Relaxed crystal structures

Bi2Fe2O5 (I4/mmm), relaxed in r2SCAN+U+rVV10:
{"group": "I4/mmm", "cell": {"a": 4.351, "c": 13.572}, "sites": [["Bi", "4e", 0, 0, 0.1867], ["Fe", "4c", 0, 0.5, 0], ["O", "2a", 0, 0, 0], ["O", "8g", 0, 0.5, 0.1395]]}

Bi2Fe2O5 (Pnma), relaxed in r2SCAN+U+rVV10:
{"group": "Pnma", "cell": {"a": 6.001, "b": 14.841, "c": 5.551}, "sites": [["Bi", "8d", 0.4338, 0.1181, -0.0046], ["Fe", "4a", 0, 0, 0], ["Fe", "4c", 0.9383, 0.25, 0.9747], ["O", "8d", 0.3141, 0.9801, 0.1496], ["O", "8d", 0.0507, 0.1381, 0.1433], ["O", "4c", 0.6444, 0.25, 0.838]]}

Bi2Fe2O5 (P-3), relaxed in r2SCAN+U+rVV10:
{"group": "P-3", "cell": {"a": 5.395, "c": 29.975}, "sites": [["Fe", "2d", "1/3", "2/3", 0.0107], ["Fe", "2c", 0, 0, 0.0644], ["Fe", "2d", "2/3", "1/3", 0.082], ["Bi", "2d", "1/3", "2/3", 0.1337], ["Fe", "2c", 0, 0, 0.1602], ["Bi", "2d", "2/3", "1/3", 0.2109], ["Fe", "2d", "1/3", "2/3", 0.2387], ["Bi", "2c", 0, 0, 0.296], ["Fe", "2d", "2/3", "1/3", 0.3151], ["Bi", "2d", "1/3", "2/3", 0.3778], ["Bi", "2c", 0, 0, 0.4485], ["Bi", "2d", "2/3", "1/3", 0.476], ["O", "6g", 0.3595, 0.0171, 0.0371], ["O", "6g", 0.7688, 0.0826, 0.1133], ["O", "6g", 0.2451, 0.8946, 0.192], ["O", "6g", 0.5983, 0.0222, 0.2691], ["O", "6g", 0.3359, 0.0214, 0.3474]]}

Bi2Fe2O5 (P-3), relaxed in r2SCAN+U+rVV10:
{"group": "P-3", "cell": {"a": 5.527, "c": 27.734}, "sites": [["Fe", "2d", "1/3", "2/3", 0.0094], ["Bi", "2c", 0, 0, 0.0666], ["Fe", "2d", "2/3", "1/3", 0.0926], ["Bi", "2d", "1/3", "2/3", 0.1476], ["Fe", "2c", 0, 0, 0.177], ["Bi", "2d", "2/3", "1/3", 0.2359], ["Fe", "2d", "1/3", "2/3", 0.2578], ["Bi", "2c", 0, 0, 0.3107], ["Fe", "2d", "2/3", "1/3", 0.3495], ["Fe", "2d", "1/3", "2/3", 0.3582], ["Bi", "2c", 0, 0, 0.4296], ["Bi", "2d", "1/3", "2/3", 0.4911], ["O", "6g", 0.4296, 0.017, 0.0434], ["O", "6g", 0.7684, 0.0848, 0.1272], ["O", "6g", 0.2482, 0.8983, 0.2104], ["O", "6g", 0.5786, 0.0077, 0.2953], ["O", "6g", 0.2861, -0.0009, 0.3737]]}

Bi2Fe2O5 (Pna21), relaxed in r2SCAN+U+rVV10:
{"group": "Pna2_1", "cell": {"a": 5.966, "b": 23.663, "c": 3.56}, "sites": [["Fe", "4a", -0.062, 0.0476, 0.25], ["Fe", "4a", 0.5556, 0.1876, 0.2251], ["Bi", "4a", 0.4676, 0.0716, 0.7385], ["Bi", "4a", 0.0726, 0.1804, 0.79], ["O", "4a", 0.7958, 0.0178, 0.7292], ["O", "4a", 0.1496, 0.1103, 0.1701], ["O", "4a", 0.6531, 0.1031, 0.226], ["O", "4a", 0.4323, 0.1685, 0.7233], ["O", "4a", 0.1875, 0.2365, 0.2169]]}

Bi2Fe2O5 (P-1), relaxed in r2SCAN+U+rVV10:
{"group": "P-1", "cell": {"a": 5.527, "b": 5.529, "c": 27.78, "alpha": 90.5, "beta": 90.2, "gamma": 120.11}, "sites": [["Fe", "2i", 0.3339, 0.6674, 0.0093], ["Bi", "2i", 0.0028, 0.0042, 0.0666], ["Fe", "2i", 0.6713, 0.339, 0.0924], ["Bi", "2i", 0.3391, 0.6739, 0.1475], ["Fe", "2i", 0.0075, 0.0105, 0.1768], ["Bi", "2i", 0.6747, 0.3432, 0.2352], ["Fe", "2i", 0.3449, 0.6813, 0.2576], ["Bi", "2i", 1.0117, 1.0124, 0.3107], ["Fe", "2i", 0.6768, 0.3475, 0.3488], ["Fe", "2i", 0.3349, 0.6739, 0.3593], ["Bi", "2i", 0.0035, 0.0045, 0.4293], ["Bi", "2i", 0.333, 0.6651, 0.4914], ["O", "2i", 0.4317, 0.02, 0.0434], ["O", "2i", 0.9853, 0.4157, 0.0434], ["O", "2i", 0.5898, 0.5736, 0.0434], ["O", "2i", 0.7754, 0.0936, 0.1269], ["O", "2i", 0.9213, 0.6921, 0.1271], ["O", "2i", 0.3236, 0.2407, 0.1271], ["O", "2i", 0.2579, 0.9131, 0.2106], ["O", "2i", 0.1115, 0.3645, 0.2095], ["O", "2i", 0.6596, 0.7669, 0.2102], ["O", "2i", 0.5927, 0.0304, 0.2946], ["O", "2i", 1.0097, 0.5839, 0.296], ["O", "2i", 0.4342, 0.429, 0.2938], ["O", "2i", 0.2868, 0.0023, 0.374], ["O", "2i", 0.0034, 0.2866, 0.3742], ["O", "2i", 0.7096, 0.7116, 0.3735]]}

Bi2Fe2O5 (P3), relaxed in r2SCAN+U+rVV10:
{"group": "P3", "cell": {"a": 5.472, "c": 14.226}, "sites": [["Bi", "1a", 0, 0, 0.85], ["Fe", "1b", "1/3", "2/3", 0.0091], ["Fe", "1c", "2/3", "1/3", 0.9847], ["Bi", "1a", 0, 0, 0.1189], ["Fe", "1c", "2/3", "1/3", 0.1787], ["Bi", "1b", "1/3", "2/3", 0.2919], ["Fe", "1a", 0, 0, 0.3356], ["Bi", "1c", "2/3", "1/3", 0.4397], ["Fe", "1b", "1/3", "2/3", 0.5209], ["Fe", "1a", 0, 0, 0.5244], ["Bi", "1c", "2/3", "1/3", 0.6789], ["Bi", "1b", "1/3", "2/3", 0.7379], ["O", "3d", 0.6597, 0.9946, 0.9281], ["O", "3d", 0.428, 0.0138, 0.0824], ["O", "3d", 0.7662, 0.0853, 0.2464], ["O", "3d", 0.2436, 0.8999, 0.4122], ["O", "3d", 0.6658, 0.0437, 0.5614]]}

Bi2Fe2O5 (Cc), relaxed in r2SCAN+U+rVV10:
{"group": "Ia", "cell": {"a": 15.446, "b": 5.685, "c": 5.774, "beta": 92.31}, "sites": [["Bi", "4a", 0.12, -0.0047, 0.56], ["Bi", "4a", 0.3771, -0.0071, 0.5513], ["Fe", "4a", -0.0101, 0.0056, -0.001], ["Fe", "4a", 0.2458, 0.9752, 1.0176], ["O", "4a", 0.9534, 0.2188, 0.2783], ["O", "4a", -0.0016, 0.6787, 0.1448], ["O", "4a", 0.1221, 0.0968, 0.9236], ["O", "4a", 0.3505, 0.1207, 0.9266], ["O", "4a", 0.2156, 0.7559, 0.741]]}

Bi2Fe2O5 (Ima2), relaxed in r2SCAN+U+rVV10:
{"group": "Ima2", "cell": {"a": 15.306, "b": 6.047, "c": 5.647}, "sites": [["Bi", "8c", 0.1112, 0.0338, 0.55], ["Fe", "4a", 0, 0, 0.0016], ["Fe", "4b", 0.25, 0.9237, 0.981], ["O", "8c", 0.9882, 0.2827, 0.1882], ["O", "8c", 0.1397, 0.0933, 0.9232], ["O", "4b", 0.25, 0.8638, 0.6194]]}

Bi2Fe2O5 (Cmce), relaxed in r2SCAN+U+rVV10:
{"group": "Cmce", "cell": {"a": 11.24, "b": 9.249, "c": 9.883}, "sites": [["Bi", "8e", 0.25, 0.2218, 0.25], ["Bi", "8f", 0, 0.2049, 0.0027], ["Fe", "8d", 0.2605, 0, 0], ["Fe", "8f", 0, 0.0228, 0.2883], ["O", "8f", 0, 0.1841, 0.6873], ["O", "16g", 0.126, 0.1347, 0.4139], ["O", "16g", 0.1448, 0.0647, 0.1413]]}

Bi2Mg2O5 (Pnma), no spin, relaxed in r2SCAN+U+rVV10:
{"group": "Pnma", "cell": {"a": 5.976, "b": 14.775, "c": 5.478}, "sites": [["Bi", "8d", 0.4376, 0.1173, 0.0045], ["Mg", "4a", 0, 0, 0], ["Mg", "4c", 0.9622, 0.25, 0.9538], ["O", "8d", 0.3208, 0.9799, 0.1673], ["O", "8d", 0.0367, 0.1354, 0.1204], ["O", "4c", 0.6547, 0.25, 0.842]]}

Bi2Mg2O5 (Cmce), no spin, relaxed in r2SCAN+U+rVV10:
{"group": "Cmce", "cell": {"a": 11.074, "b": 9.241, "c": 9.973}, "sites": [["Bi", "8e", 0.25, 0.2113, 0.25], ["Bi", "8f", 0, 0.2086, 0.0033], ["Mg", "8d", 0.2574, 0, 0], ["Mg", "8f", 0, 0.0281, 0.2862], ["O", "8f", 0, 0.1825, 0.6846], ["O", "16g", 0.1275, 0.1335, 0.4175], ["O", "16g", 0.1426, 0.0533, 0.1466]]}
